Relaxed structures from a DFT study of Zn on Al's site in Al7BN8 (Cm)

They can include metastable forms and reference structures, such as a clean host or a free molecule. Learned potentials proposed many of the starting structures, and made any amorphous part.

A periodic cell (Al104B15N120Zn, charge -1), relaxed in r2SCAN:
240
Lattice="9.7746 -9.1373 5.2844 -9.7746 -9.1373 -5.2844 4.8652 -9.1373 -10.5552" pbc="T T T"
Al 0.057 -22.854 -13.139
Al 0.057 -19.788 -13.139
N -1.853 -19.682 -13.078
Al 0.04 -16.778 -13.131
Al -4.836 -16.74 -13.135
Al 0.054 -13.704 -13.14
N -1.836 -16.909 -12.942
N 0.811 -21.324 -12.293
N 0.655 -18.286 -12.267
B -2.428 -18.241 -12.256
N -4.239 -15.229 -12.269
Al -2.396 -15.248 -12.255
N 0.81 -15.234 -12.294
N 2.969 -21.315 -10.679
N 2.969 -15.231 -10.678
N -1.914 -12.184 -10.68
N -1.914 -18.286 -10.638
Al -0.017 -18.276 -10.554
Al -4.897 -15.228 -10.556
Al -0.015 -12.186 -10.559
N 3.104 -24.347 -10.546
Al 0.118 -21.319 -10.536
N 3.127 -18.274 -10.533
N -1.762 -15.219 -10.519
Al 0.113 -15.232 -10.539
N 3.126 -12.187 -10.537
N 5.332 -25.914 -9.628
Al 2.482 -22.87 -9.644
N 5.483 -22.815 -9.636
N 0.607 -19.773 -9.634
Al 2.486 -19.765 -9.644
N 5.484 -19.821 -9.634
N 0.606 -16.777 -9.636
Al 2.486 -16.784 -9.646
N -4.279 -16.725 -9.633
Al -2.395 -16.718 -9.639
N 5.488 -16.725 -9.633
N -4.281 -13.728 -9.634
Al -2.401 -13.734 -9.64
N 0.606 -13.683 -9.639
Al 2.486 -13.675 -9.647
N 5.486 -13.734 -9.634
N 0.605 -10.689 -9.639
Al 2.487 -10.695 -9.648
N 5.488 -10.635 -9.635
Al 4.951 -22.863 -7.859
Al 0.069 -19.81 -7.858
Al 4.953 -19.788 -7.854
Al 9.832 -19.814 -7.855
Al 4.953 -16.764 -7.854
Al 0.067 -16.74 -7.858
Al 9.833 -16.741 -7.855
Al -4.818 -13.69 -7.856
Al 0.069 -13.717 -7.86
Al 4.955 -13.691 -7.855
Al -4.821 -10.665 -7.855
Al 4.958 -10.661 -7.856
Al 0.071 -10.647 -7.861
N 3.03 -22.967 -7.799
N 7.912 -22.727 -7.799
N 7.916 -19.925 -7.795
N 3.035 -19.673 -7.799
N 3.035 -16.877 -7.8
N -1.85 -16.624 -7.793
N 7.917 -16.629 -7.796
N -1.849 -13.826 -7.796
N 7.916 -13.834 -7.793
N 3.036 -13.581 -7.803
N -6.737 -10.792 -7.819
N 3.034 -10.784 -7.801
N -1.844 -10.536 -7.804
N 3.014 -7.481 -7.778
N 0.655 -21.32 -6.993
Al 2.496 -21.322 -6.981
N 5.698 -21.325 -7.013
B 7.329 -21.329 -6.997
N 10.419 -21.326 -6.992
N 0.817 -18.274 -7.015
B 2.449 -18.275 -6.997
N 5.537 -18.276 -6.99
Al 7.379 -18.277 -6.977
N 10.578 -18.278 -7.016
N -4.064 -15.226 -7.016
B -2.433 -15.226 -6.995
N 0.656 -15.228 -6.996
Al 2.497 -15.228 -6.983
N 5.701 -15.229 -7.011
B 7.333 -15.23 -6.993
N 10.419 -15.229 -6.994
B -7.317 -12.181 -7.002
N -4.229 -12.179 -6.994
Al -2.389 -12.177 -6.983
N 0.819 -12.182 -7.018
B 2.451 -12.18 -7.001
N 5.537 -12.179 -6.992
Al 7.379 -12.179 -6.98
N -4.05 -9.135 -7.02
B -2.429 -9.135 -7.002
N 0.658 -9.139 -6.993
Al 2.499 -9.136 -6.978
N 5.699 -9.134 -7
N 2.978 -18.274 -5.402
N 12.727 -18.289 -5.409
N -1.905 -15.227 -5.398
N 7.867 -15.23 -5.395
N -6.794 -12.195 -5.404
N 2.978 -12.179 -5.406
N -1.899 -9.135 -5.401
N 2.977 -6.088 -5.391
N 3.134 -21.32 -5.257
Al 5.011 -21.319 -5.253
Al 0.13 -18.273 -5.256
Al 4.878 -18.274 -5.272
N 8.022 -18.276 -5.253
Al 9.904 -18.273 -5.252
Al 14.635 -18.274 -5.271
Al -0.005 -15.228 -5.278
N 3.136 -15.229 -5.26
Al 5.013 -15.229 -5.252
Al 9.77 -15.234 -5.272
Al -4.896 -12.173 -5.278
N -1.746 -12.181 -5.26
Al 0.13 -12.18 -5.26
Al 4.879 -12.182 -5.276
N 8.016 -12.185 -5.251
N -6.591 -9.208 -5.305
Al -4.759 -9.139 -5.259
Al -0.003 -9.136 -5.279
N 3.135 -9.136 -5.25
Al 0.129 -6.091 -5.254
Al 5.014 -9.138 -5.249
N 0.61 -19.824 -4.361
Al 2.493 -19.829 -4.367
N 5.496 -19.771 -4.352
Al 7.378 -19.765 -4.363
Al -2.388 -16.785 -4.367
N 5.501 -16.778 -4.356
Al 7.382 -16.785 -4.363
N 0.612 -16.724 -4.358
Al 2.496 -16.718 -4.363
N 10.398 -16.727 -4.355
Al 12.298 -16.719 -4.361
N -4.271 -13.677 -4.363
Al -2.391 -13.669 -4.37
N 0.612 -13.728 -4.364
Al 2.494 -13.733 -4.378
N 5.5 -13.68 -4.357
Al 7.38 -13.676 -4.363
N 10.375 -13.73 -4.352
N -4.253 -10.689 -4.355
Al -2.383 -10.69 -4.367
Al 7.375 -10.701 -4.352
Al -7.266 -10.612 -4.372
N 0.617 -10.634 -4.357
Al 2.499 -10.627 -4.364
N -4.268 -7.589 -4.355
Al -2.395 -7.581 -4.368
N 0.616 -7.64 -4.356
Al 2.497 -7.645 -4.363
N 0.613 -4.542 -4.355
Al 2.495 -4.534 -4.364
N 5.493 -10.689 -4.348
Zn -7.29 -7.624 -4.346
Al 0.081 -16.759 -2.574
Al 9.854 -16.763 -2.579
Al 4.957 -16.743 -2.575
N 3.044 -13.803 -2.552
Al 0.077 -13.693 -2.582
Al 4.958 -13.717 -2.578
Al 9.842 -13.693 -2.573
Al 0.08 -10.671 -2.579
Al 4.957 -10.65 -2.572
Al 0.077 -7.602 -2.578
Al 4.959 -7.624 -2.572
Al 0.075 -4.579 -2.577
N -1.842 -16.878 -2.526
N 7.936 -16.875 -2.52
N 3.045 -16.625 -2.532
N -1.841 -13.575 -2.529
N 7.927 -13.581 -2.516
N -1.834 -10.784 -2.522
N 7.925 -10.789 -2.51
N 3.04 -10.528 -2.519
N 3.042 -7.737 -2.518
N -1.838 -7.491 -2.523
N -1.841 -4.696 -2.525
N 3.041 -4.447 -2.521
N 0.664 -18.275 -1.717
Al 2.51 -18.268 -1.695
Al -2.38 -15.226 -1.714
N 0.818 -15.22 -1.741
B 2.467 -15.199 -1.707
N 5.552 -15.23 -1.718
Al 7.388 -15.231 -1.7
N 10.589 -15.226 -1.727
B 12.22 -15.231 -1.708
B -2.425 -12.182 -1.722
N 0.666 -12.181 -1.716
Al 2.508 -12.179 -1.704
N 5.712 -12.184 -1.731
B 7.341 -12.186 -1.712
Al -2.376 -9.139 -1.704
N 0.829 -9.136 -1.735
B 2.459 -9.134 -1.716
N 5.548 -9.137 -1.711
Al 7.389 -9.137 -1.697
B -2.429 -6.095 -1.723
N 0.665 -6.091 -1.713
Al 2.506 -6.09 -1.699
Al -2.379 -3.049 -1.707
N 0.825 -3.046 -1.736
N 3.001 -15.129 -0.21
N 7.869 -12.187 -0.114
N 2.986 -9.133 -0.116
Al 0.126 -15.231 0.021
Al 4.863 -15.238 -0.004
N 8.029 -15.231 0.027
Al 0.004 -12.184 0.001
N 3.139 -12.167 0.025
Al 5.013 -12.19 0.025
Al 9.768 -12.184 0.007
Al 0.137 -9.135 0.023
Al 4.886 -9.139 0.005
N 8.027 -9.138 0.028
Al 0.002 -6.092 0.002
N 3.142 -6.092 0.027
Al 5.019 -6.089 0.026
Al 0.141 -3.044 0.025
Al 2.502 -13.68 0.895
N 5.502 -13.738 0.923
Al 7.379 -13.745 0.915
Al 2.5 -10.688 0.916
N 5.504 -10.639 0.921
Al 7.385 -10.63 0.915
Al 2.503 -7.581 0.916
N 5.505 -7.64 0.921
Al 2.503 -4.599 0.916
Al 9.854 -10.646 2.704
N 7.933 -10.541 2.756
B 7.346 -9.143 3.56

A periodic cell (Al104B15N120Zn, charge +1), relaxed in r2SCAN:
240
Lattice="9.7746 -9.1373 5.2844 -9.7746 -9.1373 -5.2844 4.8652 -9.1373 -10.5552" pbc="T T T"
N -1.525 -16.021 -13.575
Al 0.075 -19.758 -13.143
Al -4.806 -16.736 -13.136
Al 0.084 -13.646 -13.121
N -1.885 -19.69 -13.03
N 0.808 -21.3 -12.303
N 0.61 -18.198 -12.323
N -4.201 -15.22 -12.29
N 0.914 -15.157 -12.284
Al -2.371 -15.009 -12.298
B -2.579 -18.706 -12.067
N 2.974 -21.309 -10.689
N -1.934 -18.336 -10.72
N 3.009 -15.214 -10.667
N 3.145 -24.337 -10.57
Al -0.004 -18.267 -10.595
N 3.122 -18.266 -10.554
Al -4.88 -15.217 -10.572
N -1.737 -15.229 -10.582
Al 0.149 -15.21 -10.564
Al -0.006 -12.153 -10.556
N -1.904 -12.13 -10.638
Al 0.124 -21.323 -10.544
N 3.147 -12.171 -10.537
Al 2.49 -22.868 -9.66
N 0.599 -19.76 -9.665
Al 2.488 -19.754 -9.661
N 0.598 -16.774 -9.667
Al 2.493 -16.772 -9.665
N -4.27 -16.726 -9.658
Al -2.399 -16.709 -9.684
N -4.258 -13.724 -9.654
Al -2.374 -13.718 -9.658
Al 2.5 -13.661 -9.657
Al 2.48 -10.686 -9.663
N 5.314 -25.933 -9.642
N 5.517 -22.813 -9.642
N 5.502 -19.82 -9.643
N 5.504 -16.729 -9.643
N 0.615 -13.665 -9.649
N 5.509 -13.73 -9.64
N 0.612 -10.663 -9.638
N 5.5 -10.637 -9.649
Al 4.946 -22.837 -7.86
Al 0.083 -19.804 -7.875
Al 4.96 -19.766 -7.86
Al 9.846 -19.779 -7.856
Al 4.956 -16.758 -7.87
Al 0.071 -16.736 -7.885
Al -4.799 -13.683 -7.875
Al 0.075 -13.709 -7.875
Al 4.953 -13.705 -7.872
Al -4.808 -10.659 -7.867
Al 4.93 -10.713 -7.891
Al 0.074 -10.635 -7.869
N 3.043 -22.966 -7.815
N 7.931 -19.841 -7.799
N 3.037 -19.658 -7.82
N 3.037 -16.872 -7.823
N -1.844 -16.631 -7.838
N 7.923 -16.602 -7.804
N -1.841 -13.829 -7.814
N 7.934 -13.842 -7.815
N 3.039 -13.57 -7.812
N -6.723 -10.778 -7.839
N 3.036 -10.781 -7.814
N -1.838 -10.518 -7.804
N 3.052 -7.486 -7.781
N 7.931 -22.48 -7.683
N 0.672 -21.316 -7.017
Al 2.514 -21.314 -6.998
N 5.699 -21.287 -7.013
N 10.452 -21.272 -6.976
B 7.363 -21.235 -6.97
N 0.825 -18.267 -7.037
B 2.458 -18.274 -7.028
N 5.545 -18.253 -6.993
Al 7.388 -18.233 -6.975
N 10.593 -18.249 -7.021
N -4.055 -15.223 -7.035
B -2.431 -15.218 -7.021
N 0.659 -15.226 -7.017
Al 2.499 -15.226 -7.019
N 5.709 -15.227 -7.023
B 7.345 -15.238 -7.011
N 10.426 -15.215 -7
Al 7.377 -12.263 -6.972
B -7.301 -12.178 -7.014
N -4.218 -12.172 -7.007
Al -2.379 -12.17 -6.999
N 0.826 -12.175 -7.027
B 2.452 -12.177 -7.02
N 5.542 -12.198 -6.997
N 5.738 -9.205 -6.989
N -4.045 -9.128 -7.035
B -2.41 -9.135 -7.011
N 0.67 -9.129 -7.008
Al 2.501 -9.133 -6.989
N 2.993 -18.278 -5.427
N 12.726 -18.28 -5.421
N -1.904 -15.226 -5.422
N 7.868 -15.227 -5.403
N -6.773 -12.2 -5.407
N 2.989 -12.175 -5.416
N -1.856 -9.158 -5.424
N 2.996 -6.088 -5.402
N 3.151 -21.315 -5.273
Al 5.028 -21.301 -5.261
Al 0.128 -18.275 -5.282
Al 4.894 -18.265 -5.278
Al 9.912 -18.251 -5.257
Al -0.011 -15.23 -5.307
N 3.138 -15.226 -5.291
Al 5.018 -15.228 -5.27
Al 9.773 -15.227 -5.28
Al -4.878 -12.178 -5.292
N -1.745 -12.182 -5.272
Al 0.124 -12.175 -5.277
Al 4.885 -12.191 -5.279
N 8.015 -12.203 -5.252
N -6.542 -9.249 -5.344
Al -4.698 -9.133 -5.267
Al 0.027 -9.146 -5.292
N 3.135 -9.145 -5.257
Al 0.169 -6.079 -5.266
N 8.03 -18.244 -5.25
Al 4.992 -9.145 -5.223
Al 2.492 -16.737 -4.455
Al 2.486 -13.724 -4.451
N 0.63 -19.811 -4.376
Al 2.509 -19.83 -4.387
N 5.505 -19.754 -4.356
Al 7.387 -19.73 -4.353
Al -2.388 -16.777 -4.387
Al 7.383 -16.768 -4.358
N 0.619 -16.724 -4.384
N 10.413 -16.708 -4.357
Al 12.311 -16.705 -4.372
N -4.263 -13.678 -4.375
Al -2.39 -13.67 -4.392
N 0.614 -13.731 -4.383
Al 7.382 -13.695 -4.356
N 10.383 -13.726 -4.361
N -4.256 -10.695 -4.355
Al -2.374 -10.69 -4.377
N 5.503 -10.697 -4.35
Al -7.264 -10.64 -4.402
N 0.624 -10.644 -4.36
Al 2.498 -10.634 -4.363
Zn -7.407 -7.828 -4.424
N -4.09 -7.631 -4.403
Al -2.264 -7.594 -4.39
N 0.628 -7.641 -4.365
Al 2.507 -7.643 -4.37
N 0.643 -4.527 -4.368
Al 2.52 -4.525 -4.376
N 5.494 -16.759 -4.344
N 5.493 -13.688 -4.348
Al 7.379 -10.745 -4.319
Al -4.651 -7.482 -2.674
Al 0.057 -16.792 -2.613
Al 4.976 -16.721 -2.561
Al 9.858 -16.75 -2.584
N 3.014 -16.574 -2.575
N 3.012 -13.891 -2.566
Al -4.79 -13.708 -2.598
Al 0.05 -13.664 -2.613
Al 4.971 -13.732 -2.567
Al 9.852 -13.697 -2.58
Al 0.08 -10.661 -2.583
Al 4.96 -10.657 -2.567
Al 0.11 -7.597 -2.577
Al 4.973 -7.623 -2.585
Al 0.125 -4.571 -2.583
N -1.838 -16.86 -2.544
N 7.932 -16.856 -2.517
N -1.846 -13.568 -2.545
N 7.923 -13.585 -2.516
N -1.841 -10.769 -2.527
N 7.937 -10.789 -2.514
N 3.049 -10.568 -2.522
N 3.059 -7.747 -2.53
N -1.794 -7.474 -2.521
N -1.772 -4.664 -2.509
N 3.061 -4.437 -2.53
B 2.337 -15.238 -2.214
N 0.873 -15.229 -1.805
N 0.67 -18.271 -1.728
Al 2.506 -18.285 -1.721
Al -2.38 -15.217 -1.723
Al 7.385 -15.223 -1.677
N 10.616 -15.223 -1.739
B 12.239 -15.232 -1.715
B -2.423 -12.162 -1.727
N 0.66 -12.187 -1.724
Al 2.493 -12.204 -1.69
N 5.708 -12.19 -1.733
B 7.356 -12.193 -1.708
Al -2.381 -9.106 -1.726
N 0.846 -9.139 -1.74
B 2.469 -9.141 -1.715
N 5.557 -9.138 -1.726
Al 7.396 -9.132 -1.713
N 0.698 -6.086 -1.718
Al 2.532 -6.09 -1.712
B -2.366 -6.038 -1.707
Al -2.352 -3.023 -1.71
N 0.853 -3.033 -1.745
N 5.511 -15.218 -1.644
N 7.901 -12.166 -0.135
N 3.003 -9.139 -0.134
Al 0.162 -15.225 0.014
N 8.076 -15.206 0.021
Al 0.01 -12.178 0
N 3.161 -12.216 0.026
Al 5.052 -12.186 0.038
Al 9.796 -12.172 -0.012
Al 0.141 -9.135 0.013
Al 4.9 -9.133 -0.006
N 8.031 -9.127 0.01
Al 0.032 -6.089 -0.004
N 3.16 -6.098 0.013
Al 5.031 -6.088 0.01
Al 0.155 -3.053 0.008
Al 5.012 -15.227 0.15
N 3.283 -15.247 0.828
Al 7.464 -13.712 0.934
Al 2.524 -10.679 0.91
N 5.518 -10.622 0.916
Al 7.4 -10.621 0.904
Al 2.517 -7.583 0.903
N 5.511 -7.633 0.912
Al 2.52 -4.61 0.896
N 5.613 -13.673 0.966
Al 2.519 -13.589 1.093
Al 9.866 -10.649 2.684
N 7.952 -10.519 2.744
Al 4.974 -7.588 2.69
B 7.346 -9.134 3.554
Al 9.744 -9.158 5.261

A periodic cell (Al104B15N120Zn, charge +3), relaxed in r2SCAN:
240
Lattice="9.7746 -9.1373 5.2844 -9.7746 -9.1373 -5.2844 4.8652 -9.1373 -10.5552" pbc="T T T"
N -1.42 -15.852 -13.608
Al 0.063 -22.851 -13.148
Al 0.076 -19.781 -13.131
Al -4.831 -16.736 -13.12
Al 0.096 -13.595 -13.084
N -1.885 -19.673 -13.029
N 0.804 -21.31 -12.29
N 0.617 -18.228 -12.297
N -4.202 -15.223 -12.29
N 0.853 -15.146 -12.273
Al -2.41 -14.934 -12.212
B -2.584 -18.712 -12.05
N 2.968 -21.321 -10.678
N -1.94 -18.333 -10.713
N 2.972 -15.212 -10.679
N 3.132 -24.345 -10.555
Al 4.863 -21.313 -10.554
Al -0.014 -18.277 -10.57
Al -4.901 -15.221 -10.558
N -1.751 -15.227 -10.556
N -1.915 -12.13 -10.632
Al 0.112 -21.326 -10.534
N 3.118 -18.276 -10.538
Al 0.129 -15.21 -10.526
N 3.142 -12.16 -10.525
Al -0.014 -12.141 -10.536
Al 2.468 -22.87 -9.652
N 0.592 -19.768 -9.651
N 0.587 -16.777 -9.659
Al 2.482 -16.782 -9.655
N -4.284 -16.726 -9.655
Al -2.416 -16.717 -9.665
N -4.269 -13.726 -9.653
N 5.368 -25.898 -9.632
N 5.525 -22.827 -9.632
Al 2.478 -19.765 -9.648
N 5.496 -19.828 -9.636
N 5.485 -16.726 -9.643
Al -2.389 -13.71 -9.623
N 0.602 -13.659 -9.642
N 5.492 -13.724 -9.639
Al 2.488 -13.649 -9.65
N 0.605 -10.656 -9.626
Al 2.472 -10.677 -9.65
N 5.505 -10.616 -9.643
Al 0.069 -19.807 -7.863
Al 4.945 -19.765 -7.856
Al 4.944 -16.755 -7.867
Al 0.061 -16.739 -7.872
Al 9.827 -16.721 -7.861
Al -4.813 -13.69 -7.869
Al 0.069 -13.708 -7.861
Al 4.944 -13.698 -7.866
Al -4.812 -10.671 -7.872
Al 4.924 -10.704 -7.885
Al 0.065 -10.637 -7.859
N 3.033 -22.967 -7.809
Al 4.923 -22.834 -7.849
N 7.918 -19.846 -7.789
Al 9.837 -19.76 -7.845
N 3.025 -19.668 -7.813
N 3.025 -16.873 -7.818
N -1.856 -16.633 -7.832
N 7.912 -16.6 -7.803
N -1.847 -13.83 -7.802
N 7.921 -13.838 -7.812
N 3.029 -13.569 -7.81
N -6.729 -10.78 -7.832
N 3.033 -10.777 -7.808
N -1.848 -10.521 -7.798
N 3.046 -7.488 -7.788
N 7.939 -22.469 -7.664
N 0.652 -21.319 -7.002
Al 2.493 -21.314 -6.989
N 5.696 -21.29 -7.008
N 10.453 -21.245 -6.956
N 0.814 -18.271 -7.032
B 2.444 -18.277 -7.023
N 5.533 -18.255 -6.996
Al 7.373 -18.225 -6.973
N 10.587 -18.241 -7.011
N -4.066 -15.227 -7.032
B -2.44 -15.224 -7.013
N 0.652 -15.228 -7.011
Al 2.49 -15.225 -7.016
N 5.699 -15.222 -7.023
B 7.331 -15.233 -7.007
N 10.415 -15.216 -6.991
Al 7.37 -12.261 -6.965
B -7.311 -12.183 -7.015
N -4.226 -12.178 -7.004
Al -2.386 -12.175 -6.989
N 0.82 -12.174 -7.022
B 2.444 -12.176 -7.015
N 5.538 -12.186 -6.995
N 5.741 -9.186 -6.99
N -4.05 -9.134 -7.04
B -2.412 -9.142 -7.016
N 0.661 -9.129 -7.002
Al 2.49 -9.136 -6.986
B 7.346 -21.205 -6.94
N 2.979 -18.283 -5.425
N 12.727 -18.265 -5.403
N -1.911 -15.233 -5.417
N 7.853 -15.224 -5.402
N -6.781 -12.193 -5.408
N 2.982 -12.17 -5.416
N -1.865 -9.172 -5.422
N 2.979 -6.089 -5.405
N 3.135 -21.322 -5.268
Al 5.01 -21.303 -5.254
Al 0.118 -18.275 -5.277
Al 4.88 -18.268 -5.283
N 8.017 -18.252 -5.25
Al 9.896 -18.251 -5.251
Al 14.6 -18.287 -5.29
Al -0.019 -15.23 -5.301
N 3.132 -15.226 -5.288
Al 5.011 -15.228 -5.273
Al 9.754 -15.225 -5.277
Al -4.881 -12.192 -5.288
N -1.75 -12.192 -5.265
Al 0.119 -12.179 -5.272
Al 4.875 -12.186 -5.278
N -6.524 -9.219 -5.328
Al -4.665 -9.163 -5.276
Al 0.021 -9.157 -5.288
N 3.12 -9.14 -5.256
Al 0.149 -6.079 -5.266
N 8.006 -12.197 -5.247
Al 4.977 -9.143 -5.218
Al 2.482 -16.738 -4.462
Al 2.479 -13.719 -4.454
Zn -7.425 -7.856 -4.473
N 0.614 -19.812 -4.369
Al 2.495 -19.834 -4.387
N 5.493 -19.756 -4.359
Al -2.398 -16.778 -4.379
N 5.488 -16.764 -4.355
Al 7.376 -16.772 -4.365
N 0.612 -16.725 -4.376
N 10.393 -16.708 -4.352
Al 12.272 -16.705 -4.365
N -4.271 -13.686 -4.369
Al -2.398 -13.68 -4.386
N 0.61 -13.733 -4.375
N 5.485 -13.685 -4.353
Al 7.372 -13.691 -4.36
N 10.37 -13.73 -4.352
Al -7.262 -10.654 -4.393
Al -2.372 -10.708 -4.367
N 0.618 -10.647 -4.353
Al 2.491 -10.634 -4.362
N -4.077 -7.659 -4.397
Al -2.233 -7.618 -4.394
N 0.593 -7.639 -4.36
Al 2.483 -7.644 -4.368
N 0.614 -4.533 -4.361
Al 2.498 -4.528 -4.371
Al 7.373 -19.728 -4.343
N -4.261 -10.706 -4.346
N 5.493 -10.692 -4.349
Al 7.366 -10.747 -4.309
Al 0.05 -16.793 -2.609
Al 9.848 -16.756 -2.579
Al 4.973 -16.736 -2.583
N 3.013 -16.574 -2.566
N 3.009 -13.892 -2.561
Al 0.043 -13.663 -2.612
Al 4.961 -13.729 -2.581
Al 9.84 -13.694 -2.575
Al 0.078 -10.669 -2.578
Al 4.949 -10.653 -2.568
Al 0.094 -7.601 -2.566
Al 4.956 -7.623 -2.58
Al -4.505 -7.537 -2.646
Al 0.109 -4.567 -2.575
N -1.843 -16.862 -2.532
N 7.925 -16.865 -2.518
N -1.852 -13.576 -2.534
N 7.912 -13.583 -2.515
N -1.844 -10.783 -2.519
N 7.923 -10.795 -2.503
N 3.038 -10.563 -2.517
N 3.039 -7.748 -2.532
N -1.837 -7.475 -2.508
N -1.807 -4.668 -2.501
N 3.044 -4.438 -2.528
B 2.333 -15.233 -2.227
N 0.879 -15.229 -1.79
N 0.674 -18.265 -1.712
Al 2.506 -18.291 -1.734
Al -2.394 -15.221 -1.718
N 5.514 -15.227 -1.672
Al 7.396 -15.227 -1.704
N 10.6 -15.225 -1.736
B 12.222 -15.227 -1.712
B -2.429 -12.18 -1.72
N 0.656 -12.194 -1.714
Al 2.485 -12.201 -1.697
N 5.694 -12.196 -1.732
B 7.339 -12.191 -1.71
Al -2.367 -9.141 -1.703
N 0.828 -9.143 -1.737
B 2.456 -9.138 -1.717
N 5.544 -9.139 -1.723
Al 7.383 -9.133 -1.705
N 0.674 -6.086 -1.716
Al 2.514 -6.093 -1.71
B -2.362 -6.038 -1.704
Al -2.352 -3.004 -1.693
N 0.84 -3.031 -1.739
N 7.866 -12.174 -0.117
N 2.99 -9.135 -0.133
Al 0.125 -15.208 0.002
N 8.037 -15.207 0.021
N 3.152 -12.211 0.028
Al 5.037 -12.169 0.028
Al 9.776 -12.172 0
Al 0.136 -9.138 0.021
Al 4.889 -9.126 -0.004
N 8.021 -9.129 0.017
Al 0.016 -6.086 0
N 3.144 -6.096 0.012
Al 5.018 -6.092 0.012
Al 0.149 -3.041 0.015
Al 5.149 -15.267 0.101
Al 7.458 -13.715 0.944
Al 2.514 -10.657 0.913
N 5.501 -10.624 0.925
Al 7.386 -10.611 0.917
Al 2.502 -7.577 0.907
N 5.501 -7.635 0.918
Al 2.507 -4.612 0.9
N 5.552 -13.692 0.969
N 3.438 -15.214 1.074
Al 2.484 -13.495 1.133
Al 9.86 -10.643 2.693
N 7.946 -10.51 2.754
B 7.34 -9.12 3.559
